Relaxed crystal structures

Ag2ZnI4 (I-42m), relaxed in r2SCAN:
{"group": "I-42m", "cell": {"a": 6.52, "c": 12.198}, "sites": [["Zn", "2a", 0, 0, 0], ["Ag", "4d", 0, 0.5, 0.25], ["I", "8i", 0.2423, 0.2423, 0.1137]]}

MgIn2S4 (I-42m), relaxed in r2SCAN:
{"group": "I-42m", "cell": {"a": 5.578, "c": 11.442}, "sites": [["Mg", "2a", 0, 0, 0], ["In", "4d", 0, 0.5, 0.25], ["S", "8i", 0.2588, 0.2588, 0.1188]]}
